Relaxed surfaces of KLuZrO4 (P-421m)

Miller indices refer to the conventional cell with roughly a = 5.7 Å, c = 13.0 Å. A slab's termination, or an adsorbate's site, needn't be the most stable one. Unless it was free, the lattice is the bulk crystal's, which may come from another functional.

A (001) slab (4 K, 4 Lu, 16 O and 4 Zr atoms), relaxed in r2SCAN with the first 14 atoms held:
28
Lattice="5.6793 0 0 0 5.6793 0 0 0 26.1916" pbc="T T F"
O 0 0 10.648
O 2.84 2.84 10.648
O 0 2.84 10.871
Lu 4.037 1.198 11.888
Lu 1.642 4.481 11.888
O 1.864 0.976 12.433
O 3.816 4.703 12.433
O 4.703 1.864 13.759
O 0.976 3.816 13.759
Lu 1.198 1.642 14.304
Lu 4.481 4.037 14.304
O 2.84 0 15.321
O 0 0 15.544
O 2.84 2.84 15.544
K 4.194 1.354 7.787
K 1.486 4.325 7.787
O 1.238 1.602 8.166
O 4.442 4.077 8.166
O 2.84 0 10.101
Zr 1.357 1.483 10.065
Zr 4.322 4.197 10.065
Zr 4.197 1.357 16.127
O 0 2.84 16.091
Zr 1.483 4.322 16.127
O 4.077 1.238 18.025
O 1.602 4.442 18.025
K 1.354 1.486 18.405
K 4.325 4.194 18.405

A (111) slab (12 K, 12 Lu, 48 O and 12 Zr atoms), relaxed in r2SCAN with the first 28 atoms held:
84
Lattice="8.0317 0 0 4.0158 13.5328 0 0 0 26.7614" pbc="T T F"
O 4.016 8.812 11.615
O 8.032 8.812 11.615
Lu 6.024 10.089 11.683
O 10.04 11.969 11.939
K 4.166 3.289 12.001
K 7.882 3.289 12.001
Lu 10.04 9.903 12.283
O 4.281 5.843 12.795
O 7.766 5.843 12.795
O 6.024 11.596 13.138
O 4.016 13.487 13.068
O 8.032 13.487 13.068
Zr 2.008 0.538 13.154
Zr 6.024 0.484 13.328
Zr 4.107 7.659 13.359
Zr 7.941 7.659 13.359
O 10.04 7.697 13.371
O 2.008 2.406 13.552
O 6.024 8.428 13.598
O 6.024 2.249 14.059
O 3.388 9.92 14.062
O 8.659 9.92 14.062
K 2.008 4.926 14.456
Lu 4.33 11.707 14.617
Lu 7.718 11.707 14.617
K 6.024 4.837 14.742
O 10.04 12.679 14.919
O 6.024 13.41 15.146
O 3.939 10.134 7.879
O 8.109 10.134 7.879
K 3.934 4.621 7.975
K 8.114 4.621 7.975
O 6.024 13.083 7.957
Lu 10.04 10.995 8.288
O 2.008 3.05 8.468
Lu 6.024 11.088 8.513
Zr 2.008 1.206 9.048
O 3.776 6.925 9.154
O 8.271 6.925 9.154
O 6.024 3.556 9.292
O 10.04 12.818 9.291
Zr 6.024 1.631 9.416
O 4.055 1.15 9.469
O 7.993 1.15 9.469
Zr 3.974 8.78 9.474
Zr 8.074 8.78 9.474
O 6.024 8.896 9.586
O 10.04 9.565 9.86
O 4.662 11.143 10.29
O 7.386 11.143 10.29
K 6.024 6.113 10.523
Lu 8.289 12.92 10.834
Lu 11.791 12.92 10.834
K 2.008 6.157 10.913
O 2.008 0.384 11.07
O 6.024 1.207 11.367
O 3.844 7.396 15.431
O 8.203 7.396 15.431
Lu 10.04 8.95 15.457
O 6.024 10.769 15.771
K 3.873 2.092 15.866
K 8.175 2.092 15.866
Lu 6.024 8.749 16.236
O 4.027 12.388 16.837
O 8.021 12.388 16.837
O 3.891 4.702 16.889
O 8.157 4.702 16.889
O 10.04 10.42 16.886
Zr 10.04 12.944 17.049
Zr 6.024 12.968 17.217
O 6.024 1.282 17.256
Zr 3.931 6.61 17.272
Zr 8.116 6.61 17.272
O 6.024 6.581 17.426
O 4.376 8.801 17.621
O 7.672 8.801 17.621
O 2.008 1.237 17.777
O 2.008 6.768 17.972
K 6.024 3.705 18.106
Lu 3.841 10.723 18.221
Lu 8.207 10.723 18.221
K 2.008 3.712 18.425
O 6.024 11.443 18.619
O 10.04 11.859 18.899

A (100) slab (8 K, 8 Lu, 32 O and 8 Zr atoms), relaxed in r2SCAN with the first 24 atoms held:
56
Lattice="5.6793 0 0 0 12.9232 0 0 0 26.9185" pbc="T T F"
O 3.816 0.663 11.596
Lu 1.642 1.208 11.817
K 1.526 5.316 11.933
O 1.607 7.99 11.852
Zr 1.484 9.892 11.975
Zr 4.324 3.031 12.104
K 4.365 7.607 12.145
O 4.447 4.933 12.227
Lu 4.481 11.715 12.261
O 0.976 12.26 12.483
O 0 2.225 13.459
O 2.84 2.448 13.459
O 0 9.932 13.459
O 2.84 10.475 13.459
O 4.703 12.26 14.435
O 1.232 4.933 14.691
Lu 1.198 11.715 14.657
Zr 1.355 3.031 14.815
K 1.314 7.607 14.773
Zr 4.195 9.892 14.943
K 4.153 5.316 14.985
Lu 4.037 1.208 15.101
O 4.072 7.99 15.067
O 1.864 0.663 15.323
O 2.237 10.362 8.127
O 3.277 2.659 8.22
O 4.839 12.123 8.637
K 1.348 7.722 8.861
O 1.265 4.959 8.995
K 4.243 5.334 8.956
O 4.313 8.299 9.051
Zr 3.958 10.167 9.085
Zr 1.606 3.098 9.178
Lu 1.163 11.705 9.27
Lu 4.035 1.072 9.417
O 1.868 0.718 9.629
O 5.569 2.425 10.434
O 5.657 10.474 10.633
O 2.889 10.811 10.721
O 2.618 3.083 10.881
O 0.136 10.397 16.132
O 5.577 2.38 16.163
O 2.823 2.905 16.335
O 2.981 10.657 16.508
Lu 1.645 1.201 17.467
O 1.577 8.064 17.638
Lu 4.563 11.718 17.728
O 3.774 0.829 17.758
Zr 4.58 2.953 17.847
Zr 1.272 9.929 17.752
O 4.394 4.847 17.897
K 1.579 5.209 17.866
K 4.319 7.57 17.944
O 0.927 12.212 17.901
O 0.613 2.6 18.726
O 5.225 10.027 18.771

A (210) slab (20 K, 20 Lu, 80 O and 20 Zr atoms), relaxed in r2SCAN with the first 52 atoms held:
140
Lattice="12.6992 0 0 0 12.9232 0 0 0 28.2987" pbc="T T F"
Lu 0.734 1.208 11.927
O 0.719 7.99 11.973
O 6.733 4.933 12.141
K 0.682 5.316 12.083
Zr 0.664 9.892 12.138
Lu 6.687 11.715 12.125
Zr 6.898 3.031 12.196
K 6.842 7.607 12.177
O 7.58 0.663 12.423
O 0.436 12.26 12.82
O 2.54 2.448 12.86
O 8.889 2.991 12.86
O 2.54 10.475 12.86
O 8.889 10.698 12.86
O 4.643 12.26 12.899
O 10.199 0.663 13.296
Zr 10.881 3.031 13.523
K 10.937 7.607 13.542
O 11.046 4.933 13.579
K 4.397 5.316 13.637
Zr 4.416 9.892 13.581
Lu 11.092 11.715 13.594
O 4.361 7.99 13.746
Lu 4.345 1.208 13.792
O 0 2.225 14.13
O 6.35 2.448 14.13
O 0 9.932 14.13
O 6.35 10.475 14.13
Lu 8.354 1.208 14.467
O 8.338 7.99 14.513
K 8.302 5.316 14.622
Zr 1.818 3.031 14.736
O 1.653 4.933 14.681
K 1.763 7.607 14.717
Zr 8.283 9.892 14.678
Lu 1.607 11.715 14.665
O 2.5 0.663 14.963
O 10.159 2.448 15.4
O 3.81 2.991 15.4
O 10.159 10.475 15.4
O 3.81 10.698 15.4
O 8.056 12.26 15.36
O 12.263 12.26 15.439
O 5.119 0.663 15.836
Zr 5.801 3.031 16.063
O 5.966 4.933 16.118
K 5.857 7.607 16.082
Zr 12.035 9.892 16.121
Lu 6.012 11.715 16.134
K 12.017 5.316 16.177
Lu 11.965 1.208 16.332
O 11.98 7.99 16.286
O 0.393 2.555 7.908
O 0.85 11.912 7.999
O 6.244 3.034 8.153
K 1.701 4.843 8.249
O 1.362 8.473 8.161
O 7.553 0.625 8.315
Zr 1.903 10.237 8.409
Zr 8.172 3.045 8.468
K 8.47 7.458 8.459
O 8.409 4.919 8.635
Lu 1.585 1.081 8.767
Lu 8.694 11.942 8.768
O 10.279 10.316 8.949
O 3.619 2.031 9.027
O 3.793 10.456 9.06
O 10.027 2.327 9.197
O 6.014 8.151 9.224
Lu 5.746 1.386 9.41
K 5.776 5.327 9.375
Zr 11.951 3.015 9.498
K 11.999 7.566 9.502
O 11.982 4.942 9.62
Zr 5.683 9.956 9.662
Lu 11.961 11.674 9.662
O 12.509 0.696 9.995
O 7.655 10.604 10.108
O 1.234 10.593 10.276
O 5.501 12.209 10.256
O 7.628 2.472 10.378
O 1.231 2.873 10.425
O 9.856 12.419 10.359
O 3.401 4.873 10.714
K 3.178 7.524 10.748
O 2.449 0.499 10.825
Zr 3.214 2.948 10.835
Zr 9.552 9.957 10.946
K 9.598 5.226 11.012
O 9.468 8.068 10.997
Lu 3.499 11.733 11.1
Lu 9.485 1.389 11.232
O 5.07 2.211 11.552
O 11.411 2.545 11.601
O 5.176 9.825 11.567
O 11.446 10.482 11.566
O 1.299 10.292 16.491
O 7.718 2.299 16.634
O 1.128 2.411 16.66
O 7.588 9.925 16.676
Lu 3.251 1.269 16.925
Lu 9.219 11.54 17.184
K 9.274 7.739 17.322
Zr 9.514 3.067 17.391
K 3.27 5.306 17.423
O 9.387 4.955 17.537
Zr 3.061 10.251 17.501
O 10.471 0.319 17.613
O 3.242 8.34 17.665
O 2.304 12.596 17.827
O 11.131 10.414 17.874
O 5.276 2.36 17.986
O 11.48 2.741 17.977
O 5.044 10.922 17.98
O 7.315 12.248 17.982
Lu 7.125 1.248 18.603
Zr 0.812 3.124 18.596
K 0.784 7.807 18.619
O 2.784 2.764 18.653
O 0.627 5.031 18.739
O 6.711 8.036 18.759
Zr 6.907 9.941 18.851
K 6.709 5.27 19.031
O 9.016 2.157 19.216
O 8.887 10.405 19.302
Lu 10.947 1.013 19.505
O 2.716 10.671 19.581
Lu 1.453 12.535 19.745
O 0.278 1.569 19.813
K 11.031 5.874 19.818
Zr 10.83 10.24 19.787
Zr 4.313 2.255 19.951
Lu 4.584 11.851 19.971
O 5.753 0.772 20.101
O 11.416 8.475 20.135
K 4.331 8.239 20.191
O 11.803 12.01 20.216
O 5.895 10.349 20.518
O 3.121 0.52 20.615
O 4.927 3.879 20.606

A (210) slab (20 K, 20 Lu, 80 O and 20 Zr atoms), relaxed in r2SCAN with the first 52 atoms held:
140
Lattice="12.6992 0 0 0 12.9232 0 0 0 28.2592" pbc="T T F"
Lu 0.734 1.208 11.927
O 0.719 7.99 11.973
O 6.733 4.933 12.141
K 0.682 5.316 12.083
Zr 0.664 9.892 12.138
Lu 6.687 11.715 12.125
Zr 6.898 3.031 12.196
K 6.842 7.607 12.177
O 7.58 0.663 12.423
O 0.436 12.26 12.82
O 2.54 2.448 12.86
O 8.889 2.991 12.86
O 2.54 10.475 12.86
O 8.889 10.698 12.86
O 4.643 12.26 12.899
O 10.199 0.663 13.296
Zr 10.881 3.031 13.523
K 10.937 7.607 13.542
O 11.046 4.933 13.579
K 4.397 5.316 13.637
Zr 4.416 9.892 13.581
Lu 11.092 11.715 13.594
O 4.361 7.99 13.746
Lu 4.345 1.208 13.792
O 0 2.225 14.13
O 6.35 2.448 14.13
O 0 9.932 14.13
O 6.35 10.475 14.13
Lu 8.354 1.208 14.467
O 8.338 7.99 14.513
K 8.302 5.316 14.622
Zr 1.818 3.031 14.736
O 1.653 4.933 14.681
K 1.763 7.607 14.717
Zr 8.283 9.892 14.678
Lu 1.607 11.715 14.665
O 2.5 0.663 14.963
O 10.159 2.448 15.4
O 3.81 2.991 15.4
O 10.159 10.475 15.4
O 3.81 10.698 15.4
O 8.056 12.26 15.36
O 12.263 12.26 15.439
O 5.119 0.663 15.836
Zr 5.801 3.031 16.063
O 5.966 4.933 16.118
K 5.857 7.607 16.082
Zr 12.035 9.892 16.121
Lu 6.012 11.715 16.134
K 12.017 5.316 16.177
Lu 11.965 1.208 16.332
O 11.98 7.99 16.286
O 0.431 2.593 7.948
O 7.674 4.298 7.91
O 6.884 10.35 7.906
O 0.842 11.964 7.988
K 8.188 7.98 8.083
O 1.278 8.51 8.07
O 7.348 0.79 8.175
K 1.663 5.027 8.254
Zr 8.289 2.617 8.406
Zr 1.857 10.247 8.418
Lu 8.278 11.706 8.682
Lu 1.57 1.029 8.772
O 3.778 2.137 9.027
O 10.066 10.281 8.953
O 3.722 10.397 9.144
O 10.046 2.504 9.268
Zr 12.029 3.071 9.543
K 5.811 5.327 9.474
K 11.972 7.65 9.516
O 5.9 7.975 9.515
Zr 5.738 9.875 9.47
Lu 5.641 1.241 9.606
O 11.982 4.994 9.64
Lu 11.796 11.703 9.614
O 12.5 0.702 9.987
O 1.097 10.573 10.248
O 5.513 12.235 10.237
O 9.741 12.492 10.166
O 7.453 2.498 10.252
O 7.593 10.569 10.431
O 1.247 2.911 10.459
O 2.48 0.498 10.76
O 3.442 4.882 10.776
Zr 3.216 2.977 10.869
K 3.38 7.618 10.885
K 9.611 5.267 11.028
O 9.491 8.017 11.029
Zr 9.501 9.916 10.966
Lu 3.527 11.65 11.102
Lu 9.507 1.298 11.289
O 5.062 2.18 11.595
O 11.433 2.516 11.609
O 5.092 9.941 11.593
O 11.411 10.537 11.561
O 7.331 9.805 16.557
O 1.285 10.441 16.642
O 7.617 2.224 16.707
O 1.238 2.477 16.677
Lu 3.288 1.317 17.007
K 3.202 5.26 17.248
O 3.208 7.971 17.179
O 10.191 0.565 17.321
Zr 3.172 9.866 17.266
Lu 9.218 11.651 17.309
Zr 9.45 3.003 17.376
O 9.315 4.919 17.444
K 9.509 7.616 17.406
O 5.051 2.47 17.882
O 11.528 10.716 17.927
O 11.434 2.881 18.025
O 5.043 10.621 18.023
O 2.804 12.439 17.953
O 7.21 12.144 18.065
Zr 7.022 9.822 18.518
O 0.047 0.717 18.617
Zr 0.776 2.933 18.583
O 0.707 4.834 18.748
O 8.976 9.842 18.668
Lu 0.783 11.591 18.655
Lu 6.923 1.333 18.848
K 0.715 7.707 18.801
K 6.888 5.33 18.898
O 6.467 8.062 18.947
O 2.614 2.3 19.082
O 8.972 2.156 19.184
O 2.565 10.177 19.228
Lu 10.66 0.85 19.344
Lu 4.05 11.848 19.446
O 4.254 4.872 19.664
K 10.917 5.524 19.667
Zr 4.52 2.998 19.812
K 4.119 7.447 19.82
O 11.052 8.209 19.813
Zr 10.837 10.142 19.796
O 9.797 12.013 19.8
O 5.081 0.623 19.905
O 6.426 2.984 20.14
O 12.539 10.951 20.386

A (110) slab (12 K, 12 Lu, 48 O and 12 Zr atoms), relaxed in r2SCAN with the first 28 atoms held:
84
Lattice="8.0317 0 0 0 12.9232 0 0 0 26.2273" pbc="T T F"
Lu 4.33 1.208 11.796
Lu 7.718 1.208 11.796
O 2.008 2.225 11.796
O 6.024 2.991 11.796
K 4.166 5.316 11.796
K 7.882 5.316 11.796
O 4.281 7.99 11.796
O 7.766 7.99 11.796
O 2.008 9.932 11.796
Zr 4.107 9.892 11.796
Zr 7.941 9.892 11.796
O 6.024 10.698 11.796
O 0.628 12.26 11.796
O 3.388 12.26 11.796
O 6.024 0.663 13.176
O 2.008 4.933 13.538
Lu 2.008 11.715 13.49
Zr 2.008 3.031 13.713
K 2.008 7.607 13.654
O 0 2.448 13.804
O 4.016 2.448 13.804
O 0 10.475 13.804
O 4.016 10.475 13.804
Zr 6.024 3.031 13.895
K 6.024 7.607 13.954
O 6.024 4.933 14.069
Lu 6.024 11.715 14.118
O 2.008 0.663 14.431
O 2.008 2.689 7.697
O 6.024 2.17 7.843
K 0.165 5.495 7.835
K 3.851 5.495 7.835
Zr 0.062 9.95 7.823
Zr 3.954 9.95 7.823
O 6.024 10.034 7.789
O 2.008 10.612 7.776
O 0.216 8.066 7.885
O 3.799 8.066 7.885
Lu 0.162 1.282 8.029
Lu 3.854 1.282 8.029
O 4.42 12.265 8.034
O 7.628 12.265 8.034
O 2.008 0.686 9.212
O 6.024 4.985 9.385
Lu 6.024 11.742 9.409
K 6.024 7.716 9.573
Zr 6.024 3.086 9.679
O 4.025 2.508 9.844
O 8.023 2.508 9.844
Zr 2.008 3.027 9.83
O 0.04 10.351 9.793
O 3.976 10.351 9.793
O 2.008 4.943 9.863
K 2.008 7.735 9.916
Lu 2.008 11.685 10.053
O 6.024 0.705 10.389
Lu 0.301 1.248 15.805
Lu 3.715 1.248 15.805
O 6.024 2.195 15.797
O 2.008 3.019 15.779
O 6.024 9.934 15.807
O 2.008 10.7 15.762
O 4.645 12.283 15.776
O 7.402 12.283 15.776
Zr 0.034 9.901 15.87
Zr 3.982 9.901 15.87
K 0.05 5.196 15.962
K 3.966 5.196 15.962
O 0.208 7.988 15.974
O 3.807 7.988 15.974
O 2.008 0.658 17.21
Lu 6.024 11.882 17.465
O 0.067 2.567 17.607
O 3.949 2.567 17.607
K 6.024 7.334 17.643
Lu 2.008 11.606 17.697
Zr 6.024 2.742 17.77
Zr 2.008 3.122 17.794
O 6.024 4.684 17.782
O 0.086 10.631 17.828
O 3.93 10.631 17.828
K 2.008 7.529 17.904
O 2.008 4.989 17.964
O 6.024 0.731 18.427

A (210) slab (20 K, 20 Lu, 80 O and 20 Zr atoms), relaxed in r2SCAN with the first 55 atoms held:
140
Lattice="12.6992 0 0 0 12.9232 0 0 0 28.2132" pbc="T T F"
O 10.159 2.448 11.927
O 3.81 2.991 11.927
O 10.159 10.475 11.927
O 3.81 10.698 11.927
O 8.056 12.26 11.887
O 12.263 12.26 11.966
O 5.119 0.663 12.363
Zr 5.801 3.031 12.591
O 5.966 4.933 12.646
K 5.857 7.607 12.609
Zr 12.035 9.892 12.648
K 12.017 5.316 12.704
Lu 6.012 11.715 12.661
O 11.98 7.99 12.814
Lu 11.965 1.208 12.86
O 7.62 2.225 13.197
O 1.27 2.448 13.197
O 7.62 9.932 13.197
O 1.27 10.475 13.197
Lu 3.274 1.208 13.534
O 3.259 7.99 13.58
O 9.273 4.933 13.748
K 3.222 5.316 13.69
Zr 3.204 9.892 13.745
Lu 9.227 11.715 13.733
Zr 9.438 3.031 13.803
K 9.382 7.607 13.784
O 10.12 0.663 14.03
O 2.976 12.26 14.427
O 5.08 2.448 14.467
O 11.429 2.991 14.467
O 5.08 10.475 14.467
O 11.429 10.698 14.467
O 7.183 12.26 14.506
O 0.04 0.663 14.903
Zr 0.721 3.031 15.131
K 0.777 7.607 15.149
O 0.887 4.933 15.186
K 6.937 5.316 15.244
Zr 6.956 9.892 15.188
Lu 0.933 11.715 15.201
Lu 6.885 1.208 15.4
O 6.901 7.99 15.354
O 2.54 2.225 15.737
O 8.889 2.448 15.737
O 2.54 9.932 15.737
O 8.889 10.475 15.737
Lu 10.894 1.208 16.074
O 10.878 7.99 16.12
K 10.842 5.316 16.229
Zr 4.358 3.031 16.343
O 4.193 4.933 16.288
K 4.303 7.607 16.324
Zr 10.823 9.892 16.285
Lu 4.147 11.715 16.272
O 7.532 0.786 8.085
Lu 9.584 1.111 8.12
O 11.493 2.287 8.203
O 5.67 10.039 8.23
O 11.499 10.404 8.274
O 4.869 2.437 8.608
K 0.643 5.383 8.637
K 6.663 7.599 8.551
O 0.619 7.905 8.604
Zr 6.707 2.86 8.713
O 6.736 4.766 8.704
Zr 0.605 9.794 8.728
Lu 6.774 11.675 8.849
Lu 0.538 1.297 8.997
O 8.93 2.75 9.321
O 0.485 12.231 9.348
O 2.24 2.416 9.394
O 8.787 10.881 9.436
O 2.47 10.338 9.498
O 4.944 12.316 9.638
K 10.859 7.687 9.785
K 4.378 5.229 9.863
Zr 4.468 9.951 9.872
O 10.128 0.494 9.95
Zr 10.839 3.138 10.031
O 11.052 4.997 10.13
Lu 11.025 11.473 10.059
O 4.517 8.043 10.205
Lu 4.272 1.203 10.275
O 6.541 2.361 10.726
O 12.698 9.89 10.695
O 12.59 2.264 10.812
O 6.343 10.444 10.842
K 8.209 5.363 10.917
O 8.385 7.983 10.873
K 1.955 7.688 11.084
Zr 8.272 9.892 11.117
Lu 8.398 1.264 11.217
O 1.672 4.978 11.179
Lu 1.67 11.633 11.169
Zr 1.853 3.076 11.251
O 2.438 0.657 11.533
O 5.045 0.64 16.556
O 6.34 2.957 16.89
O 12.654 2.588 16.998
O 0.068 10.496 16.978
O 6.405 10.713 17.064
O 10.6 12.284 17.15
O 7.662 0.615 17.449
O 2.366 12.407 17.452
Lu 8.544 11.671 17.58
Lu 1.752 1.475 17.744
K 1.792 5.301 17.677
Zr 8.289 2.969 17.807
K 8.279 7.582 17.762
Zr 1.893 9.736 17.753
O 8.447 4.904 17.888
O 10.213 2.221 18.148
O 1.787 7.853 18.054
O 3.833 10.301 18.216
O 3.867 2.408 18.343
O 10.117 9.919 18.251
Lu 5.877 1.101 18.562
Zr 11.94 2.829 18.905
Zr 5.845 10.259 18.946
Lu 12.062 11.711 18.868
O 0.081 0.76 18.972
K 5.9 4.963 18.986
K 11.905 7.405 19.015
O 1.368 3.162 19.231
O 11.618 4.678 19.222
O 5.768 8.393 19.33
O 7.155 2.57 19.418
O 1.298 10.721 19.469
O 7.817 10.772 19.478
Lu 2.993 12.068 19.578
O 5.154 12.177 19.552
Zr 3.074 2.937 20.15
Zr 9.551 9.868 20.162
K 3.577 7.268 20.274
K 9.394 5.4 20.388
O 9.729 7.992 20.423
O 2.939 0.977 20.577
O 3.83 4.631 20.593
O 10.976 11.118 20.571
